Relaxed structures from a DFT study of SiH2OH adsorbed on Si-terminated tetragonal WSi2(112)

They can include metastable forms and reference structures, such as a clean host or a free molecule. Learned potentials proposed many of the starting structures, and made any amorphous part.

A slab (H3OSi61W24), relaxed in rev-vdW-DF2 with the first 48 atoms held:
89
Lattice="12.8777 0 0 -3.2607 9.6582 0 0 0 25" pbc="T T F"
Si 3.079 3.092 6
Si 9.518 3.092 6
Si -0.154 6.311 6
Si 6.285 6.311 6
Si 3.051 9.531 6
Si 9.49 9.531 6
Si 5.51 2.3 6.67
Si 11.949 2.3 6.67
Si 2.276 5.519 6.67
Si 8.715 5.519 6.67
Si -0.957 8.739 6.67
Si 5.482 8.739 6.67
W 1.479 1.485 7.322
W 7.918 1.485 7.322
W 4.685 4.705 7.322
W 11.124 4.705 7.322
W 1.451 7.924 7.322
W 7.89 7.924 7.322
Si 3.887 0.671 7.973
Si 10.326 0.671 7.973
Si 0.654 3.89 7.973
Si 7.093 3.89 7.973
Si 3.86 7.109 7.973
Si 10.299 7.109 7.973
Si 3.085 3.098 8.643
Si 9.524 3.098 8.643
Si -0.148 6.317 8.643
Si 6.29 6.317 8.643
Si 3.057 9.537 8.643
Si 9.496 9.537 8.643
W 5.493 2.283 9.294
W 11.932 2.283 9.294
W 2.26 5.503 9.294
W 8.699 5.503 9.294
W -0.973 8.722 9.294
W 5.465 8.722 9.294
Si 1.462 1.468 9.946
Si 7.901 1.468 9.946
Si 4.668 4.688 9.946
Si 11.107 4.688 9.946
Si 1.435 7.907 9.946
Si 7.874 7.907 9.946
Si 3.893 0.676 10.616
Si 10.332 0.676 10.616
Si 0.66 3.896 10.616
Si 7.099 3.896 10.616
Si 3.866 7.115 10.616
Si 10.304 7.115 10.616
W 3.084 3.073 11.284
W 9.511 3.085 11.274
W -0.155 6.315 11.284
W 6.281 6.306 11.276
W 3.038 9.529 11.302
W 9.486 9.527 11.275
Si -0.981 8.76 11.843
Si 5.495 2.312 11.892
Si 11.945 2.294 11.886
Si 2.286 5.503 11.89
Si 8.708 5.521 11.875
Si 5.478 8.73 11.89
Si 7.938 1.45 12.703
Si 11.103 4.657 12.741
Si 1.453 7.879 12.711
Si 1.45 1.44 12.771
Si 4.691 4.679 12.774
Si 7.878 7.886 12.757
W 10.36 0.706 13.185
W 0.688 3.914 13.172
W 7.146 3.94 13.176
W 3.889 7.142 13.189
W 10.326 7.141 13.18
W 3.9 0.704 13.26
Si 9.538 3.041 13.896
Si 3.084 3.112 13.858
Si -0.15 6.19 13.884
Si 6.298 6.259 13.899
Si 3.034 9.432 13.932
Si 9.495 9.473 13.899
Si -0.644 8.45 14.32
Si 5.997 2.108 14.374
Si -0.689 2.192 14.408
Si 8.974 5.408 14.371
Si 2.463 5.455 14.429
Si 5.755 8.612 14.397
Si 3.343 0.933 15.702
O -0.523 8.838 16.085
H 2.127 1.644 16.228
H -1.261 8.643 16.696
H 4.399 1.103 16.756

A slab (H3OSi61W24), relaxed in rev-vdW-DF2 with the first 48 atoms held:
89
Lattice="12.8777 0 0 -3.2607 9.6582 0 0 0 25" pbc="T T F"
Si 3.079 3.092 6
Si 9.518 3.092 6
Si -0.154 6.311 6
Si 6.285 6.311 6
Si 3.051 9.531 6
Si 9.49 9.531 6
Si 5.51 2.3 6.67
Si 11.949 2.3 6.67
Si 2.276 5.519 6.67
Si 8.715 5.519 6.67
Si -0.957 8.739 6.67
Si 5.482 8.739 6.67
W 1.479 1.485 7.322
W 7.918 1.485 7.322
W 4.685 4.705 7.322
W 11.124 4.705 7.322
W 1.451 7.924 7.322
W 7.89 7.924 7.322
Si 3.887 0.671 7.973
Si 10.326 0.671 7.973
Si 0.654 3.89 7.973
Si 7.093 3.89 7.973
Si 3.86 7.109 7.973
Si 10.299 7.109 7.973
Si 3.085 3.098 8.643
Si 9.524 3.098 8.643
Si -0.148 6.317 8.643
Si 6.29 6.317 8.643
Si 3.057 9.537 8.643
Si 9.496 9.537 8.643
W 5.493 2.283 9.294
W 11.932 2.283 9.294
W 2.26 5.503 9.294
W 8.699 5.503 9.294
W -0.973 8.722 9.294
W 5.465 8.722 9.294
Si 1.462 1.468 9.946
Si 7.901 1.468 9.946
Si 4.668 4.688 9.946
Si 11.107 4.688 9.946
Si 1.435 7.907 9.946
Si 7.874 7.907 9.946
Si 3.893 0.676 10.616
Si 10.332 0.676 10.616
Si 0.66 3.896 10.616
Si 7.099 3.896 10.616
Si 3.866 7.115 10.616
Si 10.304 7.115 10.616
W 3.079 3.092 11.272
W 9.514 3.09 11.271
W -0.155 6.309 11.272
W 6.29 6.306 11.262
W 3.046 9.534 11.268
W 9.49 9.529 11.27
Si 5.502 2.3 11.876
Si 11.94 2.299 11.879
Si 2.272 5.516 11.889
Si 8.707 5.52 11.879
Si -0.961 8.738 11.876
Si 5.484 8.738 11.874
Si 1.465 1.453 12.761
Si 7.901 1.453 12.756
Si 4.666 4.688 12.773
Si 11.107 4.672 12.763
Si 1.445 7.888 12.77
Si 7.875 7.893 12.768
W 3.917 0.705 13.185
W 10.355 0.703 13.184
W 0.676 3.917 13.174
W 7.117 3.92 13.178
W 3.892 7.137 13.162
W 10.331 7.141 13.177
Si 9.521 3.048 13.887
Si 3.066 3.063 13.882
Si -0.136 6.254 13.887
Si 6.288 6.271 13.881
Si 3.056 9.477 13.886
Si 9.499 9.485 13.885
Si -0.713 2.204 14.376
Si 5.699 2.216 14.372
Si 8.916 5.431 14.379
Si -0.743 8.637 14.373
Si 5.622 8.673 14.363
Si 2.498 5.423 14.498
H 0.727 3.58 16.558
Si 2.184 5.291 16.832
O 1.379 3.891 17.215
H 1.428 6.516 17.256
H 3.487 5.242 17.556

A slab (H3OSi61W24), relaxed in rev-vdW-DF2 with the first 48 atoms held:
89
Lattice="12.8777 0 0 -3.2607 9.6582 0 0 0 25" pbc="T T F"
Si 3.079 3.092 6
Si 9.518 3.092 6
Si -0.154 6.311 6
Si 6.285 6.311 6
Si 3.051 9.531 6
Si 9.49 9.531 6
Si 5.51 2.3 6.67
Si 11.949 2.3 6.67
Si 2.276 5.519 6.67
Si 8.715 5.519 6.67
Si -0.957 8.739 6.67
Si 5.482 8.739 6.67
W 1.479 1.485 7.322
W 7.918 1.485 7.322
W 4.685 4.705 7.322
W 11.124 4.705 7.322
W 1.451 7.924 7.322
W 7.89 7.924 7.322
Si 3.887 0.671 7.973
Si 10.326 0.671 7.973
Si 0.654 3.89 7.973
Si 7.093 3.89 7.973
Si 3.86 7.109 7.973
Si 10.299 7.109 7.973
Si 3.085 3.098 8.643
Si 9.524 3.098 8.643
Si -0.148 6.317 8.643
Si 6.29 6.317 8.643
Si 3.057 9.537 8.643
Si 9.496 9.537 8.643
W 5.493 2.283 9.294
W 11.932 2.283 9.294
W 2.26 5.503 9.294
W 8.699 5.503 9.294
W -0.973 8.722 9.294
W 5.465 8.722 9.294
Si 1.462 1.468 9.946
Si 7.901 1.468 9.946
Si 4.668 4.688 9.946
Si 11.107 4.688 9.946
Si 1.435 7.907 9.946
Si 7.874 7.907 9.946
Si 3.893 0.676 10.616
Si 10.332 0.676 10.616
Si 0.66 3.896 10.616
Si 7.099 3.896 10.616
Si 3.866 7.115 10.616
Si 10.304 7.115 10.616
W 3.076 3.091 11.272
W 9.516 3.095 11.268
W -0.157 6.311 11.269
W 6.279 6.308 11.27
W 3.056 9.527 11.266
W 9.491 9.519 11.264
Si 5.51 2.303 11.87
Si 11.944 2.303 11.874
Si 2.268 5.512 11.875
Si 8.717 5.522 11.877
Si 5.474 8.741 11.877
Si -0.975 8.726 11.96
Si 4.667 4.663 12.749
Si 1.458 7.918 12.69
Si 1.473 1.444 12.764
Si 7.903 1.453 12.77
Si 11.1 4.669 12.804
Si 7.868 7.883 12.775
W 3.935 0.705 13.168
W 10.352 0.703 13.17
W 0.687 3.922 13.185
W 7.12 3.928 13.174
W 3.88 7.141 13.181
W 10.304 7.128 13.25
Si 3.08 3.02 13.894
Si 9.52 3.058 13.87
Si -0.143 6.273 13.859
Si 6.276 6.258 13.878
Si 3.057 9.48 13.888
Si 9.482 9.495 13.86
Si 5.711 2.219 14.345
Si -0.721 2.204 14.375
Si 2.523 5.393 14.368
Si 5.714 8.632 14.376
Si 8.862 5.444 14.502
Si -0.506 8.62 14.578
Si -2.134 7.502 15.795
O 8.743 5.453 16.169
H 8.132 4.799 16.553
H -1.456 6.44 16.609
H 9.816 8.29 16.67

A slab (H3OSi61W24), relaxed in rev-vdW-DF2 with the first 48 atoms held:
89
Lattice="12.8777 0 0 -3.2607 9.6582 0 0 0 25" pbc="T T F"
Si 3.079 3.092 6
Si 9.518 3.092 6
Si -0.154 6.311 6
Si 6.285 6.311 6
Si 3.051 9.531 6
Si 9.49 9.531 6
Si 5.51 2.3 6.67
Si 11.949 2.3 6.67
Si 2.276 5.519 6.67
Si 8.715 5.519 6.67
Si -0.957 8.739 6.67
Si 5.482 8.739 6.67
W 1.479 1.485 7.322
W 7.918 1.485 7.322
W 4.685 4.705 7.322
W 11.124 4.705 7.322
W 1.451 7.924 7.322
W 7.89 7.924 7.322
Si 3.887 0.671 7.973
Si 10.326 0.671 7.973
Si 0.654 3.89 7.973
Si 7.093 3.89 7.973
Si 3.86 7.109 7.973
Si 10.299 7.109 7.973
Si 3.085 3.098 8.643
Si 9.524 3.098 8.643
Si -0.148 6.317 8.643
Si 6.29 6.317 8.643
Si 3.057 9.537 8.643
Si 9.496 9.537 8.643
W 5.493 2.283 9.294
W 11.932 2.283 9.294
W 2.26 5.503 9.294
W 8.699 5.503 9.294
W -0.973 8.722 9.294
W 5.465 8.722 9.294
Si 1.462 1.468 9.946
Si 7.901 1.468 9.946
Si 4.668 4.688 9.946
Si 11.107 4.688 9.946
Si 1.435 7.907 9.946
Si 7.874 7.907 9.946
Si 3.893 0.676 10.616
Si 10.332 0.676 10.616
Si 0.66 3.896 10.616
Si 7.099 3.896 10.616
Si 3.866 7.115 10.616
Si 10.304 7.115 10.616
W 3.074 3.095 11.267
W 9.518 3.09 11.27
W -0.155 6.311 11.274
W 6.281 6.31 11.271
W 3.058 9.525 11.262
W 9.49 9.529 11.274
Si 5.509 2.299 11.877
Si 11.945 2.298 11.877
Si 2.268 5.52 11.877
Si 8.706 5.517 11.877
Si -0.959 8.737 11.884
Si 5.474 8.739 11.879
Si 1.472 1.449 12.771
Si 7.903 1.455 12.764
Si 4.669 4.672 12.757
Si 11.109 4.672 12.761
Si 1.429 7.907 12.782
Si 7.874 7.893 12.761
W 3.92 0.699 13.159
W 10.359 0.702 13.179
W 0.683 3.924 13.184
W 7.122 3.922 13.183
W 3.885 7.139 13.178
W 10.319 7.136 13.171
Si 3.084 3.041 13.881
Si 9.524 3.048 13.886
Si -0.166 6.283 13.884
Si 6.288 6.266 13.888
Si 3.056 9.488 13.88
Si 9.51 9.474 13.891
Si -0.726 2.209 14.374
Si 5.666 2.22 14.37
Si 2.466 5.436 14.375
Si 8.923 5.436 14.373
Si 5.685 8.648 14.379
Si -0.773 8.64 14.484
H 3.018 1.485 16.537
Si -0.725 8.956 16.821
O 2.484 0.929 17.133
H 0.538 8.323 17.327
H -1.903 8.372 17.525
